Relaxed structures from a DFT study of an O vacancy near the interface of amorphous Al2O3 on amorphous InGaZnO4

They can include metastable forms and reference structures, such as a clean host or a free molecule. Learned potentials proposed many of the starting structures, and made any amorphous part.

A reaction's end (Al52Ga20H2In20O157Zn20, charge +2), relaxed in r2SCAN:
271
Lattice="11 0 0 0 11 0 0 0 25.6374" pbc="T T T"
Ga 8.334 3.703 0.285
O 7.549 9.473 0.332
O 0.274 9.892 0.273
In 2.553 3.916 0.45
Zn 6.808 0.227 0.598
Zn 3.635 0.639 0.722
O 5.664 7.162 0.653
O 1.498 7.667 0.962
Ga 5.729 5.231 1.095
O 8.924 5.306 1.073
In 10.927 6.095 1.137
In 3.581 7.329 1.127
In 9.392 9.072 1.149
O 5.863 3.193 1.191
O 3.862 5.294 1.332
H 3.147 9.967 1.512
O 3.054 2.241 1.641
O 9.145 2.622 1.553
Zn 0.033 2.845 1.648
O 0.47 0.927 1.721
Zn 1.577 9.72 1.795
O 5.335 0.266 2.067
O 0.925 4.457 2.16
O 9.755 7.454 2.518
Ga 5.759 2.013 2.55
O 8.913 10.468 2.645
O 6.382 5.585 2.883
Zn 8.47 5.744 2.959
O 4.302 7.893 3.016
Ga 10.489 0.273 3.13
Ga 2.868 2.008 3.438
O 0.532 9.661 3.445
Zn 8.828 2.77 3.459
O 1.24 6.723 3.61
In 4.409 9.949 3.617
O 7.189 1.803 3.654
O 4.63 2.608 3.908
Ga 1.392 4.861 3.938
Ga 10.87 7.906 3.938
O 2.882 0.287 4.031
Zn 5.054 4.641 4.041
O 9.283 4.454 4.222
In 6.137 7.358 4.263
O 6.259 9.428 4.334
O 10.086 1.457 4.444
O 1.663 2.977 4.355
Zn 3.018 7.111 4.356
In 7.722 10.912 4.441
O 3.255 5.162 4.54
O 8.005 6.892 5.017
Zn 1.661 10.086 5.036
O 3.13 8.84 5.186
O 6.235 4.097 5.518
Ga 5.671 2.33 5.571
Zn 0.057 2.81 5.611
O 10.767 8.053 5.723
O 0.814 4.854 5.804
O 8.983 10.131 5.87
O 6.642 0.877 6.033
In 8.307 4.958 5.962
O 5.109 6.78 6.041
In 2.734 3.966 6.327
O 4.071 2.234 6.557
Zn 0.353 6.465 6.725
In 8.787 8.195 6.695
O 1.02 10.658 6.765
In 4.03 8.248 7.011
In 9.979 0.426 7.146
Zn 2.721 0.842 7.139
O 1.431 2.479 7.15
O 9.688 2.549 7.097
Zn 5.649 5.352 7.373
O 9.475 6.226 7.372
O 4.232 10.345 7.39
O 1.877 7.55 7.584
O 7.434 4.46 7.796
O 7.01 8.751 7.786
In 6.397 10.804 7.8
O 3.97 4.466 7.933
Ga 0.938 9.14 7.86
O 10.2 8.895 8.441
O 8.364 0.373 8.516
Ga 4.337 2.698 8.523
O 6.012 1.9 8.619
In 8.024 2.577 8.552
In 0.226 3.075 8.775
Zn 8.555 5.541 9.021
O 3.284 1.149 9.101
O 4.234 8.274 9.121
O 10.873 0.993 9.256
O 5.907 6.072 9.264
Ga 3.878 10.168 9.3
O 1.97 9.693 9.353
O 9.453 3.852 9.646
Zn 2.269 7.515 9.585
In 6.344 8.113 9.678
O 5.663 10.418 9.93
Zn 1.575 0.49 9.99
O 1.655 3.907 10.001
Ga 10.004 7.956 10.07
O 8.329 7.098 10.203
O 4.495 3.4 10.357
Ga 4.707 5.263 10.373
O 0.477 6.928 10.369
In 9.312 0.239 10.493
Zn 5.968 1.414 10.562
O 7.892 1.8 10.678
O 3.191 6.352 10.795
Ga 2.836 2.996 11.174
O 9.755 9.374 11.27
O 2.077 1.387 11.581
In 1.198 5.338 11.618
In 9.144 3.083 11.715
O 3.424 9.353 11.778
O 5.424 5.907 12.032
Zn 7.51 6.391 11.989
Ga 4.231 7.497 11.97
O 5.933 8.438 11.973
O 5.153 1.241 12.269
O 10.979 3.658 12.298
Zn 5.071 10.323 12.293
O 10.065 1.025 12.41
O 8.12 4.683 12.472
O 2.803 4.175 12.562
Ga 0.858 1.256 12.921
Ga 9.814 8.949 13.08
O 8.315 7.798 13.244
Ga 2.3 9.134 13.263
Zn 4.334 4.857 13.432
O 0.55 8.29 13.389
O 3.242 7.379 13.489
O 0.559 5.624 13.639
Ga 5.947 2.028 13.684
O 7.816 2.21 13.743
Ga 6.695 8.467 13.8
O 1.494 10.764 13.812
O 5.875 3.832 14.016
Al 0.04 4.006 14.101
Al 7.722 4.107 14.089
O 6.269 10.226 14.051
O 0.723 2.353 14.356
O 9.517 10.024 14.543
Al 0.638 7.01 14.632
In 9.316 1.137 14.796
O 9.397 3.828 14.871
O 7.439 5.622 15.06
O 3.078 9.268 15.078
O 5.713 7.639 15.228
O 4.107 5.715 15.316
Al 3.62 7.54 15.304
O 5.334 1.474 15.38
O 10.193 7.293 15.588
Al 1.891 10.476 15.557
O 1.96 6.794 15.734
Al 6.192 10.953 15.663
O 3.04 3.393 15.764
Al 5.798 5.738 15.835
O 0.664 4.26 15.992
Al 2.442 5.056 16.043
Al 8.64 6.534 16.04
Al 9.809 9.037 16.024
Al 1.367 2.513 16.068
O 7.837 0.339 16.222
O 2.214 0.999 16.287
O 8.166 8.297 16.33
O 0.448 9.715 16.348
Al 4.58 2.788 16.384
O 10.488 1.894 16.544
Al 9.771 3.6 16.689
O 5.711 4.144 16.776
O 5.525 9.784 16.792
Al 6.5 8.251 16.932
O 8.044 2.856 17.249
O 8.921 5.191 17.199
O 3.942 7.694 17.271
O 6.636 6.425 17.377
Al 7.25 4.378 17.621
O 2.72 10.204 17.74
Al 7.888 1.192 17.772
O 2.498 5.22 17.819
Al 4.17 9.341 17.823
O 4.269 1.967 17.905
O 1.524 2.604 18.043
Al 2.618 1.075 18.128
Al 0.975 9.623 18.06
Al 2.704 6.892 18.293
O 10.314 3.555 18.503
O 1.36 7.981 18.543
O 6.465 0.575 18.637
Al 10.86 1.815 18.626
Al 1.155 4.324 18.649
O 10.178 9.13 18.551
O 6.727 8.533 18.717
O 0.837 0.234 18.837
O 9.286 0.856 18.791
O 0.128 5.777 18.911
Al 7.206 6.822 19.145
Al 9.456 5.085 19.213
O 7.46 4.787 19.335
O 8.942 6.872 19.329
Al 10.691 7.475 19.263
Al 5.093 1.562 19.448
O 4.553 9.387 19.623
Al 9.467 10.325 19.648
Al 6.372 10.031 19.749
O 3.333 0.934 19.886
O 3.446 6.763 19.909
O 1.902 4.259 20.337
O 5.946 6.434 20.349
O 5.974 2.853 20.423
O 0.439 1.944 20.456
O 7.975 10.147 20.492
Al 0.946 0.228 20.721
Al 4.832 7.803 20.677
Al 6.153 4.67 20.773
O 5.578 0.396 20.882
O 9.758 4.742 20.947
O 2.05 9.789 20.854
Al 3.738 10.508 20.913
Al 2.95 5.511 21.047
O 0.092 7.512 21.001
O 10.415 10.402 21.098
Al 1.31 3.024 21.465
O 6.147 8.798 21.537
O 4.379 4.619 21.648
Al 1.651 8.186 21.74
Al 6.617 1.722 21.755
Al 0.042 5.809 21.807
O 3.599 8.242 21.968
Al 7.59 9.616 22.122
O 8.269 2.379 22.223
O 1.818 6.311 22.151
O 7.17 4.884 22.31
Al 8.862 4.213 22.388
O 2.694 2.453 22.503
O 0.996 0.464 22.564
O 0.454 4.004 22.623
O 3.865 10.912 22.743
Al 4.144 3.378 22.889
Al 10.589 10.245 22.869
O 7.076 0.156 22.991
O 9.044 9.069 23.002
O 5.613 2.401 23.087
O 9.777 5.95 23.103
Al 2.479 0.855 23.309
O 0.757 8.847 23.288
Al 4.303 8.019 23.52
Al 5.402 10.915 23.641
Al 6.548 5.763 23.724
O 4.991 6.478 23.684
Al 8.662 1.665 23.826
Al 9.24 7.456 23.773
O 9.994 0.512 24.197
O 9.327 3.515 24.196
O 7.555 7.158 24.235
O 5.446 9.207 24.245
Al 0.108 3.9 24.306
O 4.068 3.495 24.661
O 2.964 8.451 24.736
H 3.043 9.424 24.812
O 2.212 0.417 24.983
Al 5.736 2.694 24.991
Al 0.904 8.412 25.012
O 5.182 0.857 25.133
O 6.667 4.572 25.081
O 7.494 1.946 25.164
O 0.986 5.139 25.192
Al 6.559 8.228 25.245
O 0.669 2.543 25.301
O 10.214 7.668 25.259
Al 0.463 0.721 25.487

A reaction's end (Al52Ga20H2In20O157Zn20, charge +2), relaxed in r2SCAN:
271
Lattice="11 0 0 0 11 0 0 0 25.6374" pbc="T T T"
Ga 8.347 3.732 0.222
O 7.573 9.449 0.276
H 3.574 9.648 0.344
O 0.376 10.053 0.295
In 2.503 3.973 0.35
Zn 3.703 0.925 0.544
Zn 6.875 0.214 0.61
O 5.731 7.102 0.649
O 9.051 5.322 0.973
In 3.582 7.289 1.031
H 3.971 9.875 0.952
Ga 5.711 5.203 1.077
In 9.438 9.17 1.115
O 5.838 3.169 1.168
In 0.015 6.259 1.225
O 1.549 7.978 1.241
O 3.85 5.27 1.335
O 3.023 2.355 1.575
O 9.014 2.683 1.596
Zn 10.887 3.019 1.606
O 0.396 1.101 1.739
O 5.309 0.256 2.022
Zn 1.47 9.893 1.965
O 0.882 4.528 2.193
Ga 5.679 2.005 2.534
O 9.653 7.508 2.525
O 8.768 10.616 2.523
Zn 8.451 5.725 2.811
O 6.365 5.547 2.881
O 4.272 7.897 2.961
Ga 10.335 0.416 3.07
O 2.633 0.015 3.327
Ga 2.714 1.918 3.293
Zn 8.675 2.837 3.491
O 0.25 9.747 3.523
In 4.425 9.934 3.584
O 7.049 1.847 3.732
O 1.112 6.745 3.686
O 4.476 2.46 3.89
Zn 4.955 4.603 3.994
Ga 1.323 4.851 3.955
Ga 10.721 7.935 3.979
O 9.198 4.527 4.184
In 6.108 7.34 4.228
Zn 2.946 7.144 4.265
O 6.251 9.427 4.319
O 9.918 1.513 4.448
O 1.617 2.877 4.35
O 3.174 5.16 4.503
In 7.699 10.939 4.461
Zn 1.533 10.008 4.982
O 7.947 6.956 5.079
O 3.104 8.914 5.126
Ga 5.626 2.284 5.518
O 6.121 4.076 5.478
Zn 10.995 2.767 5.621
O 0.755 4.787 5.795
O 10.744 8.067 5.774
In 8.232 5.008 5.929
O 8.954 10.127 5.876
O 5.039 6.777 5.995
O 6.6 0.85 6.058
In 2.702 3.883 6.27
O 4.028 2.16 6.537
Zn 0.316 6.426 6.697
In 8.742 8.201 6.731
O 1.003 10.639 6.73
In 3.985 8.245 6.981
O 9.657 2.505 7.124
In 9.945 0.386 7.194
Zn 2.662 0.808 7.183
O 1.386 2.443 7.151
Zn 5.579 5.33 7.34
O 9.446 6.213 7.367
O 4.188 10.322 7.398
O 1.861 7.529 7.547
O 7.388 4.447 7.747
O 6.965 8.744 7.802
Ga 0.905 9.108 7.825
In 6.351 10.793 7.827
O 3.916 4.421 7.88
O 10.171 8.902 8.439
O 8.319 0.35 8.543
In 7.984 2.569 8.542
Ga 4.298 2.675 8.504
O 5.977 1.891 8.623
In 0.191 3.055 8.78
Zn 8.512 5.524 8.998
O 3.248 1.13 9.112
O 4.2 8.249 9.105
O 5.864 6.041 9.237
O 10.844 0.968 9.266
O 1.929 9.669 9.329
Ga 3.839 10.135 9.317
O 9.409 3.844 9.637
Zn 2.244 7.491 9.563
In 6.304 8.081 9.678
O 5.617 10.41 9.944
Zn 1.541 0.455 10.008
O 1.625 3.887 9.997
Ga 9.977 7.945 10.065
O 8.299 7.084 10.189
O 4.462 3.386 10.336
O 0.45 6.911 10.342
Ga 4.683 5.246 10.382
In 9.274 0.236 10.514
Zn 5.93 1.424 10.567
O 7.859 1.803 10.685
O 3.166 6.344 10.792
Ga 2.811 2.977 11.169
O 9.739 9.364 11.264
O 2.052 1.369 11.584
In 1.182 5.327 11.607
In 9.117 3.082 11.719
O 3.405 9.354 11.765
O 5.407 5.9 12.024
Zn 7.498 6.392 11.993
Ga 4.212 7.49 11.967
O 5.915 8.43 11.974
O 5.133 1.24 12.28
O 10.954 3.659 12.294
Zn 5.064 10.319 12.283
O 10.052 1.021 12.415
O 2.8 4.167 12.547
O 8.106 4.687 12.48
Ga 0.844 1.242 12.937
Ga 9.809 8.946 13.075
O 8.303 7.803 13.239
Ga 2.297 9.143 13.27
Zn 4.32 4.848 13.445
O 0.549 8.289 13.373
O 3.241 7.385 13.493
O 0.565 5.619 13.628
Ga 5.94 2.026 13.69
O 7.81 2.213 13.744
Ga 6.685 8.47 13.805
O 1.485 10.76 13.837
O 5.867 3.831 14.022
Al 0.033 4.006 14.099
Al 7.715 4.108 14.099
O 6.265 10.229 14.053
O 0.731 2.363 14.354
O 9.521 10.031 14.533
Al 0.646 7.007 14.614
In 9.31 1.149 14.813
O 9.395 3.827 14.875
O 7.438 5.622 15.07
O 3.083 9.271 15.076
O 5.723 7.643 15.24
O 4.113 5.72 15.323
Al 3.623 7.545 15.313
O 5.337 1.478 15.388
O 10.195 7.291 15.558
Al 1.897 10.468 15.588
O 1.96 6.799 15.725
Al 6.193 10.956 15.672
O 3.044 3.403 15.772
Al 5.802 5.748 15.855
O 0.662 4.268 15.993
Al 8.649 6.533 16.04
Al 9.818 9.033 15.996
Al 1.369 2.519 16.072
Al 2.439 5.065 16.051
O 7.84 0.345 16.229
O 2.211 1.004 16.293
O 8.185 8.299 16.336
Al 4.585 2.796 16.393
O 0.442 9.707 16.372
O 10.498 1.909 16.548
Al 9.783 3.613 16.701
O 5.722 4.15 16.793
O 5.533 9.784 16.801
Al 6.521 8.26 16.946
O 8.939 5.203 17.205
O 8.057 2.859 17.255
O 3.947 7.698 17.27
O 6.652 6.431 17.394
Al 7.271 4.385 17.632
O 2.721 10.194 17.726
Al 7.897 1.194 17.786
O 2.495 5.237 17.824
Al 4.181 9.342 17.842
O 4.272 1.962 17.906
O 1.531 2.615 18.046
Al 2.62 1.072 18.132
Al 0.977 9.615 18.088
Al 2.729 6.901 18.315
O 10.32 3.569 18.529
Al 10.877 1.83 18.641
O 1.375 7.974 18.572
O 10.211 9.133 18.623
O 6.48 0.566 18.651
Al 1.175 4.33 18.675
O 6.768 8.544 18.722
O 0.858 0.245 18.845
O 9.308 0.869 18.794
O 0.15 5.774 18.998
Al 7.232 6.839 19.162
Al 9.473 5.092 19.267
Al 10.714 7.484 19.331
Al 5.1 1.546 19.444
O 7.494 4.773 19.351
O 8.964 6.871 19.369
O 4.571 9.375 19.633
Al 9.5 10.355 19.679
Al 6.399 10.01 19.789
O 3.342 0.914 19.883
O 3.501 6.77 19.91
O 1.957 4.252 20.332
O 5.986 2.836 20.413
O 5.985 6.434 20.366
O 0.464 1.969 20.465
O 8.008 10.191 20.517
Al 0.982 0.248 20.73
Al 4.869 7.803 20.725
Al 6.16 4.662 20.763
O 5.574 0.382 20.887
O 2.066 9.788 20.865
Al 3.754 10.491 20.93
O 9.761 4.776 21.037
Al 2.993 5.515 21.03
O 0.103 7.523 21.074
O 10.445 10.436 21.127
Al 1.367 3.03 21.479
O 6.217 8.815 21.495
O 4.421 4.627 21.624
Al 6.595 1.672 21.747
Al 1.689 8.206 21.793
Al 0.121 5.81 21.86
O 3.648 8.266 22.008
O 1.894 6.336 22.134
Al 7.658 9.601 22.134
O 8.285 2.263 22.153
Al 8.803 4.017 22.297
O 7.214 4.843 22.287
O 2.773 2.452 22.457
O 1.037 0.507 22.56
O 0.583 4.055 22.638
O 3.889 10.914 22.758
Al 4.193 3.398 22.873
Al 10.655 10.271 22.895
O 7.075 0.112 23.01
O 9.115 9.07 23.032
O 5.686 2.469 23.072
Al 2.522 0.886 23.295
O 10.099 5.97 23.344
O 0.831 8.916 23.332
O 5.094 6.451 23.64
Al 4.202 7.912 23.617
Al 6.642 5.748 23.704
Al 5.414 10.788 23.655
Al 8.675 1.639 23.804
Al 9.395 7.483 23.854
O 9.287 3.546 24.079
O 10.032 0.555 24.2
O 7.678 7.122 24.227
Al 0.009 4.258 24.262
O 5.422 9.112 24.262
O 4.09 3.48 24.648
O 2.899 8.076 24.795
Al 5.791 2.695 24.948
O 2.198 0.674 24.992
O 5.269 0.849 25.08
O 7.54 1.948 25.146
O 6.703 4.552 25.076
Al 1.115 8.53 25.076
O 1.051 5.338 25.247
Al 6.602 8.165 25.211
O 0.54 2.783 25.308
O 10.351 7.791 25.345
Al 0.459 0.903 25.482

A reaction's end (Al52Ga20H2In20O157Zn20, charge +2), relaxed in r2SCAN:
271
Lattice="11 0 0 0 11 0 0 0 25.6374" pbc="T T T"
Ga 8.31 3.664 0.259
O 7.533 9.447 0.304
O 0.317 9.9 0.264
In 2.539 3.909 0.4
Zn 6.789 0.196 0.528
O 5.7 7.103 0.649
Zn 3.617 0.616 0.668
O 8.932 5.277 1.005
In 3.553 7.275 1.013
Ga 5.722 5.209 1.066
In 10.907 6.101 1.063
O 1.419 7.684 1.11
In 9.415 9.092 1.05
O 5.871 3.167 1.171
O 3.857 5.251 1.34
O 3.053 2.246 1.598
O 9.09 2.623 1.584
Zn 10.98 2.873 1.649
H 3.092 10.042 1.671
O 0.437 0.959 1.753
Zn 1.548 9.572 1.794
O 5.301 0.244 2.049
O 0.88 4.487 2.161
Ga 5.766 1.982 2.52
O 9.673 7.437 2.453
O 8.93 10.401 2.658
O 6.398 5.56 2.875
Zn 8.458 5.66 2.865
O 4.294 7.84 2.95
Ga 10.474 0.261 3.146
Ga 2.877 2.158 3.379
Zn 8.806 2.745 3.492
O 0.573 9.688 3.51
In 4.352 9.888 3.513
O 7.168 1.768 3.659
O 1.216 6.737 3.684
Ga 10.783 7.866 3.827
O 4.639 2.602 3.882
Ga 1.345 4.883 3.935
H 2.061 10.972 3.868
Zn 5.059 4.636 4.022
O 2.906 0.405 4.069
O 9.265 4.46 4.213
In 6.148 7.346 4.216
O 1.62 2.995 4.337
Zn 3.057 7.072 4.297
O 6.182 9.422 4.33
In 7.686 10.864 4.42
O 10.063 1.432 4.486
O 3.243 5.126 4.509
O 7.987 6.935 5.069
O 3.096 8.848 5.122
Zn 1.285 9.382 5.406
O 6.235 4.094 5.508
Ga 5.679 2.324 5.56
Zn 0.038 2.835 5.608
O 10.767 8.075 5.636
O 0.809 4.88 5.828
O 8.965 10.113 5.863
O 6.643 0.866 6.028
In 8.297 4.987 5.951
O 5.074 6.785 5.996
In 2.727 3.968 6.312
O 4.066 2.236 6.53
Zn 0.358 6.51 6.739
In 8.753 8.211 6.728
O 0.977 10.635 6.848
In 4.06 8.297 6.964
In 9.951 0.475 7.082
Zn 2.701 0.835 7.085
O 1.417 2.477 7.128
O 9.672 2.593 7.088
Zn 5.633 5.372 7.364
O 9.486 6.265 7.365
O 4.199 10.368 7.375
O 1.815 7.679 7.584
O 7.433 4.493 7.789
O 6.968 8.762 7.793
In 6.392 10.827 7.807
O 3.961 4.471 7.914
Ga 0.899 9.245 8.118
O 8.371 0.395 8.49
Ga 4.327 2.707 8.512
O 10.146 8.901 8.509
O 6.009 1.92 8.614
In 8.02 2.603 8.558
In 0.227 3.097 8.766
Zn 8.562 5.556 9.017
O 3.277 1.169 9.072
O 4.201 8.294 9.082
O 10.878 1.013 9.244
O 5.885 6.097 9.25
Ga 3.867 10.193 9.299
O 1.98 9.755 9.513
O 9.455 3.868 9.644
Zn 2.308 7.469 9.553
In 6.317 8.129 9.696
O 5.654 10.428 9.906
Zn 1.585 0.605 10.009
O 1.655 3.924 10
Ga 9.981 7.939 10.131
O 8.312 7.088 10.216
O 4.497 3.413 10.351
Ga 4.728 5.27 10.391
O 0.489 6.938 10.36
In 9.327 0.235 10.473
Zn 5.974 1.418 10.562
O 7.902 1.8 10.665
O 3.211 6.36 10.8
Ga 2.844 3.039 11.189
O 9.742 9.378 11.299
O 2.126 1.422 11.617
In 1.192 5.359 11.636
In 9.155 3.07 11.723
O 3.456 9.349 11.813
O 5.441 5.913 12.042
Zn 7.517 6.393 12.011
Ga 4.246 7.504 11.992
O 5.953 8.443 11.969
O 5.175 1.243 12.27
O 10.987 3.671 12.298
Zn 5.068 10.331 12.349
O 10.093 1.028 12.374
O 8.133 4.679 12.469
O 2.808 4.217 12.57
Ga 0.873 1.256 12.929
Ga 9.822 8.969 13.115
O 8.33 7.802 13.258
Ga 2.303 9.128 13.272
O 0.554 8.293 13.399
Zn 4.343 4.871 13.456
O 3.243 7.36 13.496
O 0.533 5.641 13.645
Ga 5.966 2.03 13.687
O 7.837 2.208 13.735
Ga 6.714 8.47 13.816
O 1.507 10.765 13.814
O 5.89 3.834 14.008
Al 0.043 4.013 14.107
Al 7.734 4.113 14.09
O 6.277 10.228 14.06
O 0.728 2.36 14.354
O 9.53 10.035 14.579
Al 0.635 7.018 14.652
In 9.319 1.142 14.826
O 9.402 3.826 14.875
O 7.448 5.63 15.055
O 3.098 9.268 15.068
O 5.718 7.642 15.227
O 4.12 5.718 15.328
Al 3.63 7.541 15.313
O 5.342 1.478 15.375
O 10.201 7.301 15.621
Al 1.918 10.478 15.562
O 1.969 6.795 15.735
Al 6.192 10.956 15.676
O 3.051 3.401 15.758
Al 5.812 5.747 15.843
O 0.674 4.265 15.988
Al 1.377 2.518 16.065
Al 2.451 5.061 16.051
Al 8.64 6.542 16.051
Al 9.822 9.045 16.079
O 7.835 0.344 16.23
O 2.232 1.008 16.277
O 8.164 8.306 16.323
O 0.478 9.712 16.341
Al 4.588 2.793 16.382
O 10.5 1.898 16.541
Al 9.777 3.6 16.694
O 5.725 4.145 16.77
O 5.525 9.781 16.793
Al 6.507 8.257 16.941
O 8.923 5.189 17.198
O 8.051 2.85 17.252
O 3.949 7.694 17.275
O 6.646 6.432 17.376
Al 7.258 4.372 17.625
O 2.738 10.206 17.72
Al 7.886 1.189 17.786
O 2.508 5.222 17.824
Al 4.184 9.337 17.843
O 4.281 1.971 17.9
O 1.533 2.606 18.033
Al 2.632 1.078 18.12
Al 0.999 9.622 18.05
Al 2.717 6.894 18.306
O 10.322 3.554 18.498
O 1.369 7.983 18.542
O 10.174 9.128 18.502
O 6.467 0.563 18.639
Al 10.87 1.813 18.622
Al 1.159 4.324 18.646
O 6.741 8.537 18.717
O 0.85 0.229 18.821
O 9.3 0.852 18.778
O 0.131 5.779 18.893
Al 9.46 5.089 19.205
Al 7.208 6.827 19.154
O 7.464 4.79 19.332
O 8.948 6.876 19.323
Al 10.7 7.475 19.255
Al 5.104 1.557 19.445
O 4.554 9.376 19.634
Al 9.48 10.321 19.634
Al 6.378 10.011 19.781
O 3.338 0.933 19.872
O 3.452 6.767 19.921
O 1.898 4.251 20.331
O 0.445 1.934 20.438
O 5.986 2.846 20.413
O 5.954 6.434 20.36
O 7.994 10.174 20.494
Al 0.961 0.218 20.707
Al 4.836 7.797 20.73
Al 6.157 4.663 20.77
O 2.066 9.781 20.838
O 5.576 0.396 20.878
O 9.767 4.738 20.933
Al 3.743 10.512 20.909
Al 2.952 5.501 21.039
O 0.104 7.507 20.993
O 10.438 10.376 21.077
Al 1.315 3.006 21.457
O 6.176 8.821 21.494
O 4.383 4.609 21.624
Al 1.67 8.182 21.746
Al 6.608 1.705 21.759
Al 0.054 5.801 21.795
O 3.602 8.227 22.01
O 1.819 6.288 22.142
Al 7.613 9.617 22.118
O 8.278 2.337 22.205
O 7.197 4.862 22.289
Al 8.876 4.176 22.364
O 0.999 0.475 22.542
O 2.702 2.45 22.489
O 0.438 3.97 22.611
O 3.859 10.916 22.723
Al 4.149 3.38 22.873
Al 10.619 10.235 22.86
O 7.044 0.12 23.006
O 9.067 9.066 22.991
O 5.634 2.438 23.076
O 9.808 5.929 23.106
Al 2.48 0.848 23.302
O 0.791 8.863 23.272
O 5.034 6.451 23.648
Al 4.167 7.928 23.624
Al 5.367 10.814 23.643
Al 6.582 5.744 23.702
Al 8.674 1.645 23.815
Al 9.28 7.45 23.754
O 10.004 0.5 24.2
O 9.313 3.495 24.176
O 7.592 7.14 24.217
Al 0.086 3.912 24.293
O 5.382 9.135 24.265
O 4.067 3.484 24.647
O 2.873 8.089 24.802
O 2.191 0.519 24.985
Al 5.735 2.675 24.956
Al 1.059 8.4 24.991
O 5.178 0.833 25.1
O 7.497 1.916 25.15
O 6.672 4.54 25.06
O 1 5.145 25.159
O 10.276 7.678 25.222
Al 6.548 8.178 25.213
O 0.613 2.576 25.336
Al 0.466 0.737 25.508
